Relaxed structures from a DFT study of the CsCl-type RhAl(110) / 8 F atoms per nm² / CsCl-type RhAl(110) junction

They can include metastable forms and reference structures, such as a clean host or a free molecule. Learned potentials proposed many of the starting structures, and made any amorphous part.

One of the parted halves (Al25F4Rh24), relaxed in r2SCAN with the first 20 atoms held:
53
Lattice="7.2959 0 0 2.432 8.5983 0 0 0 35" pbc="T T F"
Rh 3.648 0 6.5
Al 6.08 0.86 6.5
Rh 1.216 1.72 6.5
Al 3.648 2.579 6.5
Rh 6.08 3.439 6.5
Al 1.216 4.299 6.5
Rh 3.648 5.159 6.5
Al 6.08 6.019 6.5
Rh 8.512 6.879 6.5
Al 3.648 7.738 6.5
Rh 0 0 8.606
Al 2.432 0.86 8.606
Rh 4.864 1.72 8.606
Al 7.296 2.579 8.606
Rh 2.432 3.439 8.606
Al 4.864 4.299 8.606
Rh 7.296 5.159 8.606
Al 2.432 6.019 8.606
Rh 4.864 6.879 8.606
Al 7.296 7.738 8.606
Rh 3.647 0.001 10.714
Al 6.093 0.858 10.722
Rh 1.22 1.711 10.699
Al 3.662 2.574 10.703
Rh 6.09 3.445 10.675
Al 8.51 4.311 10.699
Rh 3.649 5.161 10.696
Al 6.072 6.034 10.71
Rh 8.514 6.895 10.703
Al 3.646 7.746 10.745
Rh 2.44 3.441 12.737
Rh 4.876 1.699 12.805
Al 7.315 2.587 12.788
Al 4.879 4.294 12.789
Rh 7.283 5.192 12.756
Al 2.446 6.031 12.801
Rh 0.024 0.033 12.861
Al 2.458 0.866 12.88
Rh 4.886 6.92 12.854
Al 7.277 7.769 12.869
Rh 6.168 3.502 14.742
Rh 1.289 1.9 14.82
Rh 3.67 5.104 14.789
Rh 8.547 6.907 14.77
Al 3.658 2.593 14.906
Al 1.267 4.352 14.887
Al 6.03 5.929 15.003
Al 3.563 7.603 15.004
Al 5.811 0.75 15.104
F 4.275 1.274 15.992
F 1.802 0.045 16.168
F 6.756 1.529 16.326
F 6.725 6.783 16.311

One of the parted halves (Al27FRh28), relaxed in r2SCAN with the first 20 atoms held:
56
Lattice="7.2959 0 0 2.432 8.5983 0 0 0 35" pbc="T T F"
Rh 7.216 0.046 25.51
Al 2.352 0.906 25.51
Rh 4.784 1.766 25.51
Al 7.216 2.626 25.51
Rh 2.352 3.486 25.51
Al 4.784 4.346 25.51
Rh 7.216 5.205 25.51
Al 2.352 6.065 25.51
Rh 4.784 6.925 25.51
Al 7.216 7.785 25.51
Rh 3.568 0.046 27.616
Al 6 0.906 27.616
Rh 1.136 1.766 27.616
Al 3.568 2.626 27.616
Rh 6 3.486 27.616
Al 8.432 4.346 27.616
Rh 3.568 5.205 27.616
Al 6 6.065 27.616
Rh 8.432 6.925 27.616
Al 3.568 7.785 27.616
F 7.609 8.32 15.762
Al 4.802 4.398 17.248
Al 7.087 7.6 17.167
Rh 2.395 3.723 17.316
Rh 7.249 5.078 17.299
Rh 4.724 6.823 17.264
Al 6.012 0.918 19.118
Al 3.576 2.564 19.075
Al 3.543 7.826 19.125
Rh 3.596 0.055 19.221
Rh 1.136 1.757 19.242
Al 5.997 6.056 19.21
Rh 8.447 6.967 19.219
Rh 5.974 3.434 19.254
Al 8.434 4.342 19.268
Rh 3.547 5.228 19.31
Rh 7.212 0.043 21.318
Al 2.343 0.912 21.258
Rh 4.78 1.763 21.315
Al 7.236 2.61 21.275
Al 4.786 4.34 21.279
Al 2.344 6.078 21.31
Rh 4.776 6.922 21.346
Al 7.211 7.785 21.254
Rh 2.368 3.492 21.355
Rh 7.214 5.208 21.359
Rh 3.568 0.049 23.403
Al 5.997 0.908 23.402
Rh 1.134 1.761 23.41
Al 3.573 2.62 23.413
Rh 5.999 3.48 23.413
Al 8.436 4.342 23.418
Rh 3.57 5.204 23.432
Al 5.995 6.07 23.419
Rh 8.431 6.934 23.418
Al 3.566 7.788 23.412

One of the parted halves (Al25F3Rh24), relaxed in r2SCAN with the first 20 atoms held:
52
Lattice="7.2959 0 0 2.432 8.5983 0 0 0 35" pbc="T T F"
Rh 3.648 0 6.5
Al 6.08 0.86 6.5
Rh 1.216 1.72 6.5
Al 3.648 2.579 6.5
Rh 6.08 3.439 6.5
Al 1.216 4.299 6.5
Rh 3.648 5.159 6.5
Al 6.08 6.019 6.5
Rh 8.512 6.879 6.5
Al 3.648 7.738 6.5
Rh 0 0 8.606
Al 2.432 0.86 8.606
Rh 4.864 1.72 8.606
Al 7.296 2.579 8.606
Rh 2.432 3.439 8.606
Al 4.864 4.299 8.606
Rh 7.296 5.159 8.606
Al 2.432 6.019 8.606
Rh 4.864 6.879 8.606
Al 7.296 7.738 8.606
Al 6.082 0.853 10.734
Rh 1.214 1.706 10.698
Al 3.657 2.566 10.708
Rh 6.086 3.44 10.685
Al 1.221 4.297 10.689
Rh 3.644 5.157 10.69
Al 6.075 6.031 10.701
Rh 8.514 6.894 10.699
Al 3.634 7.746 10.735
Rh 6.079 8.597 10.722
Rh 2.436 3.43 12.747
Rh 7.304 5.174 12.727
Rh 4.854 1.689 12.825
Al 7.301 2.574 12.794
Al 4.867 4.289 12.768
Al 2.428 6.004 12.812
Rh 4.87 6.913 12.809
Al 2.437 0.853 12.874
Al 7.273 7.763 12.906
Rh 9.716 8.588 12.882
Rh 6.105 3.467 14.743
Rh 1.219 1.83 14.798
Rh 3.706 5.122 14.779
Rh 8.434 6.719 14.808
Al 6.086 5.937 14.888
Al 3.625 2.599 14.961
Al 1.248 4.279 14.964
Al 3.601 7.589 14.957
Al 5.929 0.964 15.147
F 4.324 1.367 16.078
F 1.722 0.008 16.208
F 8.69 8.371 16.366

One of the parted halves (Al27F2Rh28), relaxed in r2SCAN with the first 20 atoms held:
57
Lattice="7.2959 0 0 2.432 8.5983 0 0 0 35" pbc="T T F"
Rh 7.216 0.046 25.51
Al 2.352 0.906 25.51
Rh 4.784 1.766 25.51
Al 7.216 2.626 25.51
Rh 2.352 3.486 25.51
Al 4.784 4.346 25.51
Rh 7.216 5.205 25.51
Al 2.352 6.065 25.51
Rh 4.784 6.925 25.51
Al 7.216 7.785 25.51
Rh 3.568 0.046 27.616
Al 6 0.906 27.616
Rh 1.136 1.766 27.616
Al 3.568 2.626 27.616
Rh 6 3.486 27.616
Al 8.432 4.346 27.616
Rh 3.568 5.205 27.616
Al 6 6.065 27.616
Rh 8.432 6.925 27.616
Al 3.568 7.785 27.616
F 5.292 0.015 15.859
F 3.764 2.848 16.978
Rh 2.316 5.836 17.097
Al 7.141 7.735 17.145
Al 4.705 4.356 17.185
Rh 7.101 5.25 17.262
Rh 4.731 6.79 17.283
Al 3.564 2.527 18.871
Al 8.481 4.313 19.053
Al 3.527 7.85 19.1
Rh 3.601 0.053 19.239
Al 5.992 0.948 19.163
Rh 8.451 6.968 19.235
Rh 1.13 1.777 19.293
Rh 5.969 3.46 19.263
Rh 3.558 5.216 19.304
Al 5.998 6.067 19.261
Rh 7.202 0.03 21.332
Al 2.343 0.912 21.27
Rh 4.775 1.768 21.326
Al 7.231 2.63 21.286
Rh 2.371 3.498 21.306
Al 4.802 4.324 21.298
Rh 7.237 5.218 21.345
Al 2.341 6.069 21.317
Al 7.203 7.795 21.29
Rh 4.77 6.917 21.36
Rh 3.564 0.05 23.413
Al 5.992 0.912 23.4
Rh 1.136 1.765 23.405
Al 3.564 2.627 23.399
Rh 6.005 3.485 23.416
Al 8.446 4.337 23.401
Rh 3.569 5.2 23.428
Al 6.004 6.065 23.413
Rh 8.431 6.93 23.431
Al 3.562 7.789 23.417

One of the parted halves (Al25F2Rh24), relaxed in r2SCAN with the first 20 atoms held:
51
Lattice="7.2959 0 0 2.432 8.5983 0 0 0 35" pbc="T T F"
Rh 3.648 0 6.5
Al 6.08 0.86 6.5
Rh 1.216 1.72 6.5
Al 3.648 2.579 6.5
Rh 6.08 3.439 6.5
Al 1.216 4.299 6.5
Rh 3.648 5.159 6.5
Al 6.08 6.019 6.5
Rh 8.512 6.879 6.5
Al 3.648 7.738 6.5
Rh 0 0 8.606
Al 2.432 0.86 8.606
Rh 4.864 1.72 8.606
Al 7.296 2.579 8.606
Rh 2.432 3.439 8.606
Al 4.864 4.299 8.606
Rh 7.296 5.159 8.606
Al 2.432 6.019 8.606
Rh 4.864 6.879 8.606
Al 7.296 7.738 8.606
Rh 3.648 0.003 10.719
Al 6.088 0.856 10.721
Rh 1.218 1.711 10.705
Al 3.65 2.578 10.701
Rh 6.088 3.445 10.682
Al 1.222 4.299 10.695
Rh 3.647 5.156 10.693
Al 6.074 6.034 10.706
Rh 8.515 6.891 10.705
Al 3.643 7.743 10.724
Rh 7.302 5.178 12.736
Rh 0.007 0.002 12.834
Rh 4.857 1.712 12.793
Al 7.309 2.581 12.803
Rh 2.436 3.434 12.764
Al 4.874 4.299 12.785
Al 2.445 6.004 12.812
Rh 4.867 6.923 12.819
Al 2.448 0.858 12.888
Al 7.264 7.768 12.894
Rh 1.23 1.82 14.821
Rh 6.129 3.477 14.757
Rh 3.716 5.122 14.797
Rh 8.524 6.833 14.788
Al 6.124 5.971 14.896
Al 5.948 0.817 14.965
Al 3.676 2.575 14.982
Al 1.278 4.306 14.981
Al 3.585 7.602 15.033
F 4.502 1.303 16.062
F 1.795 0.025 16.248

One of the parted halves (Al27F3Rh28), relaxed in r2SCAN with the first 20 atoms held:
58
Lattice="7.2959 0 0 2.432 8.5983 0 0 0 35" pbc="T T F"
Rh 7.216 0.046 25.51
Al 2.352 0.906 25.51
Rh 4.784 1.766 25.51
Al 7.216 2.626 25.51
Rh 2.352 3.486 25.51
Al 4.784 4.346 25.51
Rh 7.216 5.205 25.51
Al 2.352 6.065 25.51
Rh 4.784 6.925 25.51
Al 7.216 7.785 25.51
Rh 3.568 0.046 27.616
Al 6 0.906 27.616
Rh 1.136 1.766 27.616
Al 3.568 2.626 27.616
Rh 6 3.486 27.616
Al 8.432 4.346 27.616
Rh 3.568 5.205 27.616
Al 6 6.065 27.616
Rh 8.432 6.925 27.616
Al 3.568 7.785 27.616
F 6.289 7.988 15.91
F 5.941 0.727 17.024
F 3.763 2.9 16.963
Al 7.564 7.732 17.035
Rh 2.321 6.083 17.124
Al 4.77 4.342 17.246
Rh 4.813 6.777 17.227
Rh 7.159 5.263 17.286
Al 6.006 0.983 18.92
Al 3.555 2.547 18.9
Al 8.475 4.308 19.083
Al 3.523 7.802 19.067
Rh 3.582 0.049 19.271
Rh 1.145 1.763 19.303
Rh 5.979 3.47 19.287
Rh 3.582 5.199 19.3
Al 6 6.077 19.265
Rh 8.414 6.935 19.292
Rh 7.194 0.031 21.305
Al 2.345 0.905 21.279
Rh 4.784 1.767 21.297
Al 7.234 2.618 21.29
Rh 2.373 3.504 21.307
Al 4.8 4.329 21.311
Al 2.348 6.07 21.323
Al 7.191 7.808 21.306
Rh 7.234 5.215 21.368
Rh 4.766 6.916 21.368
Rh 3.565 0.053 23.418
Al 5.994 0.91 23.385
Rh 1.137 1.764 23.404
Al 3.573 2.62 23.386
Rh 6.003 3.479 23.417
Al 8.446 4.336 23.406
Rh 3.566 5.199 23.433
Al 6 6.067 23.417
Rh 8.432 6.933 23.435
Al 3.553 7.795 23.405
